Relaxed structures from a DFT study of these cases:
- the reaction Si* + F* + SiCl4(g) → SiCl* + SiFCl3(g) at a top Si atom (originally bonded to 3 N and 1 F) on β-Si3N4(0001) with 6.0 F and 6.0 NH per nm²
- the reaction Si* + F* + HCl(g) → SiCl* + HF(g) at a top Si atom (originally bonded to 3 N and 1 F) on β-Si3N4(0001) with 6.0 F and 6.0 NH per nm²
- a top Si atom (originally bonded to 3 N and 1 F) carrying 1 Cl (the surface has 1 F fewer) on β-Si3N4(0001) with 6.0 F and 6.0 NH per nm²

They can include metastable forms and reference structures, such as a clean host or a free molecule. Learned potentials proposed many of the starting structures, and made any amorphous part.

A slab (F9H27N60Si45), relaxed in r2SCAN+rVV10 with the first 60 atoms held:
141
Lattice="13.1581 0 0 -6.5791 11.3953 0 0 0 27.5" pbc="T T F"
H 10.907 0.976 6
H 6.859 1.361 6
H 1.971 1.461 6
H 4.328 4.775 6
H 0.28 5.159 6
H 8.55 5.26 6
H -2.251 8.573 6
H 6.859 8.958 6
H 1.971 9.058 6
H 4.546 1.866 6.36
H -0.657 2.727 6.36
H 9.269 3.005 6.359
H -2.033 5.664 6.36
H 5.922 6.525 6.36
H 2.689 6.803 6.359
H 4.546 9.463 6.36
H -0.657 10.323 6.36
H -3.89 10.602 6.359
N 8.772 0 7.197
Si 10.487 0.212 7.197
Si 7.731 1.379 7.197
Si 1.52 2.207 7.197
N -0.203 2.392 7.197
N 4.609 2.426 7.197
N 8.752 2.779 7.197
N 2.193 3.798 7.197
Si 3.908 4.011 7.197
Si 1.152 5.177 7.197
Si 8.099 6.006 7.197
N -1.97 6.225 7.197
N 6.376 6.191 7.197
N 2.173 6.577 7.197
N -4.386 7.597 7.197
Si -2.672 7.809 7.197
Si 7.731 8.975 7.197
Si 1.52 9.804 7.197
N -0.203 9.989 7.197
N 4.609 10.023 7.197
N -4.406 10.375 7.197
N 4.386 0 8.649
N 10.985 1.02 8.649
N 1.97 1.372 8.649
N 6.783 1.406 8.649
Si 5.059 1.591 8.649
Si -1.152 2.42 8.649
Si 9.251 3.586 8.649
N -2.193 3.799 8.649
N 4.406 4.818 8.649
N 0.203 5.205 8.649
N 8.549 5.171 8.649
Si -1.52 5.389 8.649
Si 5.427 6.218 8.649
Si 2.672 7.384 8.649
N 4.386 7.597 8.649
N -2.173 8.617 8.649
N 1.97 8.969 8.649
N 6.782 9.003 8.649
Si 5.059 9.188 8.649
Si -1.152 10.017 8.649
Si -3.908 11.183 8.649
N 8.772 0 10.104
Si 10.488 0.202 10.092
Si 7.738 1.385 10.092
Si 1.51 2.211 10.092
N -0.218 2.387 10.104
N 4.623 2.417 10.104
N 8.754 2.795 10.104
N 2.193 3.798 10.104
Si 3.91 4.001 10.092
Si 1.16 5.184 10.092
Si 8.089 6.009 10.092
N -1.958 6.214 10.104
N 6.361 6.184 10.104
N 2.176 6.592 10.104
N -4.386 7.597 10.104
Si -2.67 7.799 10.092
Si 7.739 8.982 10.092
Si 1.51 9.808 10.092
N -0.218 9.984 10.104
N 4.621 10.013 10.104
N -4.403 10.391 10.104
N 10.949 1.029 11.535
N 1.996 1.399 11.535
N 6.793 1.371 11.536
N 4.37 4.827 11.536
N 0.213 5.169 11.536
N 8.575 5.197 11.536
N -2.209 8.626 11.536
N 1.996 8.995 11.536
N 6.792 8.968 11.535
Si 5.076 1.589 11.571
Si -1.162 2.406 11.57
Si 9.244 3.602 11.57
Si -1.503 5.387 11.57
Si 5.417 6.204 11.57
Si 2.665 7.4 11.57
Si 5.076 9.186 11.57
Si -1.162 10.003 11.57
Si -3.914 11.199 11.57
N 4.386 0 11.673
N -2.193 3.798 11.673
N 4.386 7.597 11.673
N -0.14 2.352 12.945
N 4.612 2.501 12.945
N 8.686 2.744 12.945
N 6.439 6.151 12.945
N -1.967 6.299 12.945
N 2.107 6.542 12.945
N -0.14 9.949 12.945
N 4.613 10.098 12.945
N -4.472 10.341 12.945
Si 10.464 0.231 12.98
Si 7.726 1.35 12.981
Si 1.547 2.218 12.98
Si 3.885 4.029 12.981
Si 1.147 5.149 12.98
Si 8.126 6.016 12.981
Si -2.694 7.828 12.98
Si 7.726 8.947 12.98
Si 1.547 9.814 12.981
N 8.772 0 13.132
N 2.193 3.798 13.133
N -4.386 7.597 13.133
H 4.641 1.979 13.812
H -0.607 2.59 13.811
H 9.123 3.031 13.812
H -1.937 5.778 13.812
H 5.973 6.389 13.812
H 2.546 6.827 13.811
H 4.642 9.576 13.812
H -0.607 10.183 13.812
H -4.035 10.627 13.812
F 10.924 1.073 14.254
F 6.767 1.327 14.254
F 2.047 1.398 14.254
F 4.345 4.871 14.254
F 0.188 5.125 14.254
F 8.625 5.197 14.254
F -2.234 8.67 14.254
F 6.767 8.924 14.254
F 2.046 8.995 14.254

A slab (ClF8H27N60Si45), relaxed in r2SCAN+rVV10 with the first 60 atoms held:
141
Lattice="13.1581 0 0 -6.5791 11.3953 0 0 0 27.5" pbc="T T F"
H 10.907 0.976 6
H 6.859 1.361 6
H 1.971 1.461 6
H 4.328 4.775 6
H 0.28 5.159 6
H 8.55 5.26 6
H -2.251 8.573 6
H 6.859 8.958 6
H 1.971 9.058 6
H 4.546 1.866 6.36
H -0.657 2.727 6.36
H 9.269 3.005 6.359
H -2.033 5.664 6.36
H 5.922 6.525 6.36
H 2.689 6.803 6.359
H 4.546 9.463 6.36
H -0.657 10.323 6.36
H -3.89 10.602 6.359
N 8.772 0 7.197
Si 10.487 0.212 7.197
Si 7.731 1.379 7.197
Si 1.52 2.207 7.197
N -0.203 2.392 7.197
N 4.609 2.426 7.197
N 8.752 2.779 7.197
N 2.193 3.798 7.197
Si 3.908 4.011 7.197
Si 1.152 5.177 7.197
Si 8.099 6.006 7.197
N -1.97 6.225 7.197
N 6.376 6.191 7.197
N 2.173 6.577 7.197
N -4.386 7.597 7.197
Si -2.672 7.809 7.197
Si 7.731 8.975 7.197
Si 1.52 9.804 7.197
N -0.203 9.989 7.197
N 4.609 10.023 7.197
N -4.406 10.375 7.197
N 4.386 0 8.649
N 10.985 1.02 8.649
N 1.97 1.372 8.649
N 6.783 1.406 8.649
Si 5.059 1.591 8.649
Si -1.152 2.42 8.649
Si 9.251 3.586 8.649
N -2.193 3.799 8.649
N 4.406 4.818 8.649
N 0.203 5.205 8.649
N 8.549 5.171 8.649
Si -1.52 5.389 8.649
Si 5.427 6.218 8.649
Si 2.672 7.384 8.649
N 4.386 7.597 8.649
N -2.173 8.617 8.649
N 1.97 8.969 8.649
N 6.782 9.003 8.649
Si 5.059 9.188 8.649
Si -1.152 10.017 8.649
Si -3.908 11.183 8.649
N 8.772 0 10.102
Si 10.488 0.202 10.091
Si 7.738 1.384 10.091
Si 1.511 2.206 10.103
N -0.217 2.386 10.105
N 4.619 2.415 10.104
N 8.753 2.793 10.102
N 2.193 3.794 10.104
Si 3.909 4.001 10.091
Si 1.16 5.182 10.091
Si 8.089 6.01 10.092
N -1.962 6.213 10.102
N 6.362 6.187 10.103
N 2.178 6.59 10.103
N -4.386 7.598 10.105
Si -2.67 7.799 10.091
Si 7.739 8.983 10.091
Si 1.51 9.808 10.091
N -0.218 9.985 10.104
N 4.62 10.013 10.104
N -4.404 10.394 10.102
N 10.947 1.03 11.535
N 6.793 1.368 11.534
N 4.37 4.832 11.53
N 0.21 5.173 11.532
N 8.57 5.194 11.535
N -2.205 8.621 11.535
N 1.996 8.996 11.534
N 6.791 8.967 11.533
N 1.987 1.391 11.564
Si 5.078 1.59 11.57
Si -1.169 2.41 11.566
Si 9.24 3.6 11.568
Si -1.505 5.387 11.568
Si 5.417 6.207 11.568
Si 2.665 7.401 11.569
Si 5.075 9.187 11.57
Si -1.161 10.001 11.571
Si -3.911 11.192 11.572
N 4.387 0 11.674
N 10.96 3.8 11.666
N 4.386 7.598 11.672
N -0.155 2.371 12.944
N 4.622 2.509 12.94
N 8.685 2.742 12.943
N 6.436 6.149 12.945
N -1.965 6.295 12.945
N 2.103 6.549 12.944
N -0.139 9.947 12.945
N 4.614 10.1 12.944
N -4.448 10.305 12.931
Si 10.464 0.231 12.98
Si 7.726 1.349 12.98
Si 1.531 2.229 13.008
Si 3.887 4.033 12.974
Si 1.145 5.155 12.976
Si 8.122 6.006 12.983
Si -2.695 7.822 12.979
Si 7.726 8.931 12.975
Si 1.548 9.814 12.98
N 8.772 -0.001 13.132
N 2.194 3.808 13.106
N 8.772 7.583 13.136
H 4.662 1.996 13.812
H -0.631 2.569 13.814
H 9.116 3.035 13.811
H -1.936 5.772 13.811
H 5.968 6.383 13.812
H 2.535 6.838 13.813
H 4.653 9.581 13.813
H -0.606 10.182 13.813
H -3.953 10.534 13.783
F 6.766 8.918 14.248
F 10.925 1.072 14.254
F 6.767 1.326 14.253
F 4.339 4.873 14.251
F 0.193 5.126 14.253
F 8.618 5.183 14.255
F -2.238 8.668 14.252
F 2.048 8.996 14.254
Cl 2.054 1.338 14.802
